Relaxed crystal structures

BiCuVO6 (P-31m), relaxed in r2SCAN+rVV10:
{"group": "P-31m", "cell": {"a": 4.929, "c": 10.078}, "sites": [["Bi", "2e", 0, 0, 0.2267], ["Cu", "2c", "1/3", "2/3", 0], ["V", "2d", "1/3", "2/3", 0.5], ["O", "6k", 0.3706, 0, 0.1072], ["O", "6k", 0.3823, 0, 0.3959]]}

BiCuVO6 (P21/m), relaxed in r2SCAN+rVV10:
{"group": "P2_1/m", "cell": {"a": 6.344, "b": 6.898, "c": 6.257, "beta": 104.16}, "sites": [["Bi", "2a", 0, 0, 0], ["Cu", "2e", 0.4907, 0.25, 0.9736], ["V", "2e", 0.3333, 0.25, 0.4133], ["O", "2e", 0.193, 0.25, 0.9294], ["O", "2e", 0.7911, 0.25, 0.0156], ["O", "4f", 0.1751, 0.0475, 0.3399], ["O", "2e", 0.5342, 0.25, 0.2685], ["O", "2e", 0.4655, 0.25, 0.6818]]}

BiCuVO6 (P-1), relaxed in r2SCAN+rVV10:
{"group": "P-1", "cell": {"a": 6.156, "b": 7.162, "c": 5.911, "alpha": 108.54, "beta": 101.98, "gamma": 84.22}, "sites": [["Bi", "1a", 0, 0, 0], ["Bi", "1c", 0, 0.5, 0], ["Cu", "2i", 0.4876, 0.2232, 0.9791], ["V", "2i", 0.3361, 0.2835, 0.4447], ["O", "2i", 0.1895, 0.1935, 0.9181], ["O", "2i", 0.7855, 0.2508, 0.0163], ["O", "2i", 0.1276, 0.1206, 0.3768], ["O", "2i", 0.2285, 0.4857, 0.3742], ["O", "2i", 0.5232, 0.153, 0.255], ["O", "2i", 0.436, 0.352, 0.7534]]}

BiCuVO6 (Pc), relaxed in r2SCAN+rVV10:
{"group": "Pn", "cell": {"a": 4.695, "b": 4.676, "c": 9.221, "beta": 90.23}, "sites": [["Cu", "2a", 0, 0.2517, 0], ["Bi", "2a", 0.0152, 0.2636, 0.3345], ["V", "2a", 0.0234, 0.2377, 0.6712], ["O", "2a", 0.2961, 0.5671, 0.01], ["O", "2a", 0.6782, 0.9642, 0.0142], ["O", "2a", 0.3074, 0.5971, 0.327], ["O", "2a", 0.6607, 0.9781, 0.3074], ["O", "2a", 0.2762, 0.5039, 0.6707], ["O", "2a", 0.6845, 0.9367, 0.657]]}

BiCuVO6 (P21/m), relaxed in r2SCAN+rVV10:
{"group": "P2_1/m", "cell": {"a": 10.037, "b": 5.579, "c": 4.102, "beta": 95.03}, "sites": [["Bi", "2e", 0.3032, 0.25, 0.2831], ["Cu", "2a", 0, 0, 0], ["V", "2e", 0.3387, 0.75, 0.8078], ["O", "2e", 0.5044, 0.75, -0.0547], ["O", "2e", 0.3426, 0.75, 0.4035], ["O", "4f", 0.248, 0.4894, 0.878], ["O", "2e", 0.9433, 0.25, 0.7401], ["O", "2e", 0.066, 0.25, 0.2608]]}

BiCuVO6 (P-1), relaxed in r2SCAN+rVV10:
{"group": "P-1", "cell": {"a": 5.035, "b": 5.228, "c": 26.672, "alpha": 91.03, "beta": 85.61, "gamma": 90.06}, "sites": [["V", "2i", -0.0215, 0.2538, 0.0532], ["Bi", "2i", 0.4783, 0.7529, 0.0522], ["O", "2i", 0.2486, 0.3952, 0.019], ["O", "2i", 0.7396, 0.1084, 0.0184], ["O", "2i", 0.0992, 0.0149, 0.0876], ["O", "2i", 0.8257, 0.4981, 0.0872], ["V", "2i", 0.4318, 0.2686, 0.1648], ["Bi", "2i", -0.061, 0.7601, 0.1649], ["O", "2i", 0.5796, 0.0275, 0.1303], ["O", "2i", 0.3078, 0.5047, 0.1294], ["O", "2i", 0.677, 0.4103, 0.1992], ["O", "2i", 0.1703, 0.1149, 0.1997], ["V", "2i", 0.3921, 0.7558, 0.267], ["Bi", "2i", -0.1029, 0.2581, 0.2697], ["O", "2i", 0.6824, 0.916, 0.2402], ["O", "2i", 0.1607, 0.6102, 0.2301], ["O", "2i", 0.4864, 0.5159, 0.3025], ["O", "2i", 0.2233, 0.9776, 0.3029], ["Cu", "2i", 0.5515, 0.9891, 0.3898], ["Cu", "2i", 0.0546, -0.014, 0.3873], ["Cu", "2i", 0.537, 0.4897, 0.3847], ["O", "2i", -0.2037, 0.2198, 0.366], ["O", "2i", 0.3026, 0.2264, 0.4061], ["O", "2i", -0.2029, 0.749, 0.3731], ["O", "2i", 0.3055, 0.7592, 0.4099], ["O", "2i", 0.0985, 1.0081, 0.5114], ["O", "2i", 0.6047, 0.4935, 0.4874]]}

BiCuVO6 (P1), relaxed in r2SCAN+rVV10:
{"group": "P1", "cell": {"a": 5.007, "b": 5.312, "c": 26.215, "alpha": 94.68, "beta": 90.02, "gamma": 90.57}, "sites": [["V", "1a", 0, 0.25, 0.0537], ["Bi", "1a", 0.4997, 0.7492, 0.0514], ["O", "1a", 0.2568, 0.3811, 0.0184], ["O", "1a", 0.7426, 0.0912, 0.0183], ["O", "1a", 0.135, 0.0269, 0.0882], ["O", "1a", 0.8648, 0.5005, 0.0883], ["V", "1a", 0.5012, 0.2971, 0.1679], ["Bi", "1a", 0.0009, 0.7943, 0.1686], ["O", "1a", 0.6331, 0.0482, 0.133], ["O", "1a", 0.3669, 0.5159, 0.1326], ["O", "1a", 0.7582, 0.4592, 0.2034], ["O", "1a", 0.245, 0.1605, 0.2037], ["V", "1a", 0.5007, 0.8379, 0.2699], ["Bi", "1a", 0.009, 0.3328, 0.2721], ["O", "1a", 0.773, 0.9817, 0.2383], ["O", "1a", 0.2372, 0.6625, 0.2369], ["O", "1a", 0.6269, 0.6359, 0.3074], ["O", "1a", 0.361, 1.0774, 0.3055], ["V", "1a", -0.0008, 0.7074, 0.9461], ["Bi", "1a", 0.4994, 0.2081, 0.9477], ["O", "1a", 0.7418, 0.5763, 0.9814], ["O", "1a", 0.2566, 0.8661, 0.9815], ["O", "1a", 0.8651, 0.9308, 0.9117], ["O", "1a", 0.1347, 0.4569, 0.9115], ["V", "1a", 0.4969, 0.6598, 0.8326], ["Bi", "1a", -0.0029, 0.1656, 0.8299], ["O", "1a", 0.3673, 0.9099, 0.8673], ["O", "1a", 0.6328, 0.4407, 0.8678], ["O", "1a", 0.2362, 0.5023, 0.7979], ["O", "1a", 0.7534, 0.7975, 0.7968], ["V", "1a", 0.5008, 0.1178, 0.7267], ["Bi", "1a", -0.0178, 0.6314, 0.7291], ["O", "1a", 0.228, -0.0231, 0.7598], ["O", "1a", 0.7493, 0.2971, 0.7634], ["O", "1a", 0.3697, 0.3152, 0.6894], ["O", "1a", 0.663, -0.1166, 0.693], ["Cu", "1a", 0.4399, 0.1404, 0.3959], ["Cu", "1a", 0.4458, 0.6418, 0.3962], ["O", "1a", 0.1964, 0.39, 0.3879], ["O", "1a", 0.6891, 0.3888, 0.3943], ["O", "1a", 0.1936, 0.8872, 0.4], ["O", "1a", 0.6839, 0.9007, 0.4073], ["Cu", "1a", 0.9583, 0.4107, 0.4446], ["Cu", "1a", 0.9597, 0.9155, 0.4573], ["Cu", "1a", 0.4752, 0.1839, 0.5037], ["Cu", "1a", 0.4754, 0.684, 0.5037], ["O", "1a", 0.2333, 0.4282, 0.495], ["O", "1a", 0.7224, 0.4354, 0.5018], ["O", "1a", 0.2313, 0.9331, 0.5074], ["O", "1a", 0.7173, 0.9401, 0.513], ["O", "1a", 1.1816, 0.7708, 0.6244], ["O", "1a", 0.3598, 0.653, 0.6032], ["O", "1a", 0.0177, 0.2384, 0.5955], ["O", "1a", 0.8512, 0.3557, 0.6203]]}

BiCuVO5 (P21/c), relaxed in r2SCAN+rVV10:
{"group": "P2_1/n", "cell": {"a": 6.837, "b": 13.523, "c": 5.136, "beta": 113.35}, "sites": [["Bi", "4e", 0.1249, 0.1231, 0.0952], ["Cu", "4e", 0.8083, 0.0593, 0.4497], ["V", "4e", 0.0425, 0.3484, 0.3181], ["O", "4e", 0.8433, 0.41, 0.0555], ["O", "4e", 0.0642, 0.3935, 0.6362], ["O", "4e", 0.975, 0.2256, 0.2997], ["O", "4e", 0.2702, 0.3596, 0.2451], ["O", "4e", -0.0347, 1.0097, 0.2332]]}

BiCuVO6 (P-1), relaxed in r2SCAN+rVV10:
{"group": "P-1", "cell": {"a": 6.896, "b": 7.928, "c": 5.29, "alpha": 82.78, "beta": 115.11, "gamma": 109.51}, "sites": [["Bi", "2i", 0.2245, 0.211, 0.1015], ["Cu", "2i", 0.8443, 0.0984, 0.4522], ["V", "2i", 0.6621, 0.2818, 0.8376], ["O", "2i", 0.3992, 0.2052, 0.5761], ["O", "2i", 0.6447, 0.2003, 0.147], ["O", "2i", 0.7526, 0.5088, 0.8488], ["O", "2i", 0.8395, 0.2029, 0.766], ["O", "2i", 0.9789, 0.0299, 0.247], ["O", "2i", 0.0705, 0.4636, 0.5269]]}

BiCuVO6 (P1), relaxed in r2SCAN+rVV10:
{"group": "P1", "cell": {"a": 5.057, "b": 5.285, "c": 34.252, "alpha": 86.41, "beta": 89.33, "gamma": 90.77}, "sites": [["V", "1a", 0, 0.75, 0.0286], ["Bi", "1a", 0.522, 0.2355, 0.0309], ["O", "1a", 0.8398, 0.9844, 0.0034], ["O", "1a", 0.1198, 0.5478, -0.0008], ["O", "1a", 0.7535, 0.5753, 0.0573], ["O", "1a", 0.2762, 0.8922, 0.0529], ["V", "1a", -0.0018, 0.2206, 0.1093], ["Bi", "1a", 0.4993, 0.7124, 0.1081], ["O", "1a", 0.2599, 0.372, 0.0827], ["O", "1a", 0.7438, 0.0785, 0.0822], ["O", "1a", 0.1249, -0.028, 0.1355], ["O", "1a", 0.8614, 0.4439, 0.1364], ["V", "1a", 0.4906, 0.1812, 0.1953], ["Bi", "1a", -0.01, 0.6796, 0.1968], ["O", "1a", 0.6259, -0.0476, 0.169], ["O", "1a", 0.3558, 0.4305, 0.169], ["O", "1a", 0.7446, 0.3146, 0.2221], ["O", "1a", 0.2343, 0.0276, 0.2224], ["V", "1a", 0.4834, 0.6484, 0.2782], ["Bi", "1a", -0.016, 0.1483, 0.2772], ["O", "1a", 0.7393, 0.8006, 0.251], ["O", "1a", 0.2323, 0.5178, 0.251], ["O", "1a", 0.6178, 0.3968, 0.3043], ["O", "1a", 0.3446, 0.8787, 0.3043], ["V", "1a", -0.0233, 0.6138, 0.362], ["Bi", "1a", 0.4762, 0.1133, 0.3634], ["O", "1a", 0.8403, 0.8666, 0.336], ["O", "1a", 0.1168, 0.3819, 0.3359], ["O", "1a", 0.7225, 0.4625, 0.3892], ["O", "1a", 0.2268, 0.7436, 0.389], ["V", "1a", -0.0302, 0.0796, 0.446], ["Bi", "1a", 0.4703, 0.5809, 0.4453], ["O", "1a", 0.2215, 0.2293, 0.4186], ["O", "1a", 0.7199, -0.0476, 0.4189], ["O", "1a", 0.1065, -0.1749, 0.4717], ["O", "1a", 0.8276, 0.3135, 0.4721], ["V", "1a", 0.4674, 0.0455, 0.5286], ["Bi", "1a", -0.0359, 0.5367, 0.5288], ["O", "1a", 0.6049, -0.1932, 0.5027], ["O", "1a", 0.3217, 0.2981, 0.5024], ["O", "1a", 0.7204, 0.1723, 0.5549], ["O", "1a", 0.2256, -0.1006, 0.5574], ["V", "1a", 0.4565, 0.5165, 0.6135], ["Bi", "1a", -0.0356, 0.0036, 0.6164], ["O", "1a", 0.7168, 0.6481, 0.5874], ["O", "1a", 0.2341, 0.3996, 0.5832], ["O", "1a", 0.6172, 0.2628, 0.6416], ["O", "1a", 0.3353, 0.7666, 0.6404], ["O", "1a", 0.1356, 0.2885, 0.6583], ["O", "1a", 0.8309, -0.2419, 0.6684], ["Cu", "1a", 0.4981, 0.7466, 0.6918], ["Cu", "1a", 0.4221, 0.2243, 0.6871], ["O", "1a", 0.2144, 0.7383, 0.7309], ["O", "1a", 0.6973, 0.7076, 0.739], ["O", "1a", 0.1891, 0.2345, 0.7292], ["O", "1a", 0.6782, 0.2104, 0.7256], ["Cu", "1a", -0.0133, 0.4946, 0.6991], ["Cu", "1a", -0.0583, 0.97, 0.7306], ["Cu", "1a", 0.4356, 0.7273, 0.777], ["Cu", "1a", 0.4399, 0.2318, 0.7701], ["O", "1a", 0.1721, 0.7281, 0.8151], ["O", "1a", 0.6859, 0.7206, 0.8173], ["O", "1a", 0.1744, 0.2319, 0.8092], ["O", "1a", 0.6875, 0.2251, 0.8099], ["Cu", "1a", -0.07, 0.4779, 0.8112], ["Cu", "1a", -0.07, 0.9768, 0.8122], ["O", "1a", 0.9566, -0.0362, 0.8902], ["O", "1a", 0.3525, 0.3952, 0.8888], ["O", "1a", 0.467, 0.864, 0.939], ["O", "1a", 0.9593, 0.7508, 0.9051], ["O", "1a", 0.3422, 0.0209, 0.955], ["O", "1a", 0.5885, 0.3722, 0.8911]]}

BiCuVO6 (P-1), relaxed in r2SCAN+rVV10:
{"group": "P-1", "cell": {"a": 5.008, "b": 5.323, "c": 33.199, "alpha": 90.49, "beta": 89.36, "gamma": 91.79}, "sites": [["V", "2i", 0.7462, 0.0027, 0.0426], ["Bi", "2i", 0.2471, 0.5029, 0.0442], ["O", "2i", 0.6106, 0.2433, 0.0162], ["O", "2i", 0.8871, 0.76, 0.0164], ["O", "2i", 0.49, 0.864, 0.071], ["O", "2i", -0.0033, 0.1439, 0.0713], ["V", "2i", 0.7401, 0.5072, 0.1299], ["Bi", "2i", 0.2373, 0.0045, 0.1284], ["O", "2i", -0.0028, 0.6452, 0.1016], ["O", "2i", 0.4913, 0.3672, 0.1012], ["O", "2i", 0.8767, 0.2651, 0.1565], ["O", "2i", 0.6001, 0.7503, 0.1558], ["V", "2i", 0.23, 0.5161, 0.2149], ["Bi", "2i", 0.7241, 0.0277, 0.2157], ["O", "2i", 0.3778, 0.2717, 0.1889], ["O", "2i", 0.0994, 0.758, 0.1881], ["O", "2i", 0.4711, 0.649, 0.2451], ["O", "2i", -0.031, 0.3765, 0.2421], ["V", "2i", 0.2166, 0.013, 0.3037], ["Bi", "2i", 0.7327, 0.5242, 0.3039], ["O", "2i", 0.4702, 0.1406, 0.2747], ["O", "2i", -0.0145, 0.8966, 0.2714], ["O", "2i", 0.4299, 0.7941, 0.3309], ["O", "2i", 0.1101, 0.2795, 0.3315], ["O", "2i", 0.9667, 0.8024, 0.3456], ["O", "2i", 0.5972, 0.3078, 0.3553], ["Cu", "2i", 0.2368, 0.7352, 0.3772], ["Cu", "2i", 0.2878, 0.246, 0.3806], ["O", "2i", 0.0009, 0.7145, 0.4199], ["O", "2i", 0.5072, 0.7035, 0.4156], ["O", "2i", -0.0006, 0.2161, 0.4168], ["O", "2i", 0.5026, 0.1981, 0.4243], ["Cu", "2i", 0.7542, 0.4581, 0.4145], ["Cu", "2i", 0.7524, -0.0404, 0.4145], ["O", "2i", 0.1194, -0.0046, 0.5017], ["O", "2i", 0.6201, 0.505, 0.4984]]}

BiCuVO6 (P21/c), relaxed in r2SCAN+rVV10:
{"group": "P2_1/n", "cell": {"a": 6.787, "b": 14.187, "c": 5.28, "beta": 114.68}, "sites": [["Bi", "4e", 0.1063, 0.1475, 0.1284], ["Cu", "4e", 0.7508, 0.0766, 0.4494], ["V", "4e", -0.0081, 0.3522, 0.3133], ["O", "4e", 0.8147, 0.4178, 0.0374], ["O", "4e", -0.0042, 0.3917, 0.6241], ["O", "4e", 0.894, 0.2403, 0.2758], ["O", "4e", 0.2194, 0.34, 0.2399], ["O", "4e", 0.8843, 0.043, 0.1971], ["O", "4e", 0.9869, 0.9539, 0.2349]]}

BiCuVO6 (P-1), relaxed in r2SCAN+rVV10:
{"group": "P-1", "cell": {"a": 5.128, "b": 5.153, "c": 16.208, "alpha": 84.96, "beta": 84.18, "gamma": 90.52}, "sites": [["Bi", "2i", 0.0307, 0.2686, 0.4132], ["Bi", "2i", 0.4318, 0.6864, 0.7727], ["Cu", "2i", 0.063, 0.1811, 0.0598], ["Cu", "2i", 0.4461, 0.1105, 0.9151], ["V", "2i", 0.1018, 0.8351, 0.2279], ["V", "2i", 0.4721, 0.229, 0.5874], ["O", "2i", 0.053, 0.4203, 0.7173], ["O", "2i", 0.1088, 0.5016, 0.9004], ["O", "2i", 0.1242, 0.0096, 0.8306], ["O", "2i", 0.2153, 0.0593, 0.2906], ["O", "2i", 0.2355, 0.9117, 0.9963], ["O", "2i", 0.2438, 0.3848, 0.5296], ["O", "2i", 0.2538, 0.9031, 0.4671], ["O", "2i", 0.2606, 0.3938, 0.9575], ["O", "2i", 0.3093, 0.9733, 0.6446], ["O", "2i", 0.3717, 0.6855, 0.1734], ["O", "2i", 0.3733, 0.1714, 0.122], ["O", "2i", 0.4167, 0.541, 0.3543]]}
